Relaxed crystal structures

HfZrN2 (R-3m), relaxed in LDA:
{"group": "R-3m", "cell": {"a": 3.176, "c": 15.618}, "sites": [["Hf", "3a", 0, 0, 0], ["Zr", "3b", 0, 0, 0.5], ["N", "6c", 0, 0, 0.2529]]}

Hf3ZrN3 (I-43m), relaxed in r2SCAN:
{"group": "I-43m", "cell": {"a": 9.082}, "sites": [["Hf", "24g", 0.1258, 0.1258, 0.3799], ["Zr", "8c", 0.3729, 0.3729, 0.3729], ["N", "24g", 0.1245, 0.1245, 0.6208]]}

Hf2ZrIrN (Cmcm), relaxed in r2SCAN:
{"group": "Cmcm", "cell": {"a": 3.262, "b": 11.473, "c": 8.829}, "sites": [["Hf", "8f", 0, 0.3692, 0.0578], ["Zr", "4c", 0, 0.0549, 0.25], ["Ir", "4c", 0, 0.7482, 0.25], ["N", "4a", 0, 0, 0]]}

Hf2Zr2Al3 (P6/mmm), relaxed in r2SCAN:
{"group": "P6/mmm", "cell": {"a": 5.398, "c": 5.366}, "sites": [["Hf", "2c", "1/3", "2/3", 0], ["Zr", "2e", 0, 0, 0.2373], ["Al", "3g", 0.5, 0, 0.5]]}

Hf3ZrTc2 (P4/mmm), relaxed in r2SCAN:
{"group": "P4/mmm", "cell": {"a": 3.284, "c": 10.626}, "sites": [["Hf", "1a", 0, 0, 0], ["Hf", "2g", 0, 0, 0.2965], ["Zr", "1d", 0.5, 0.5, 0.5], ["Tc", "2h", 0.5, 0.5, 0.1563]]}
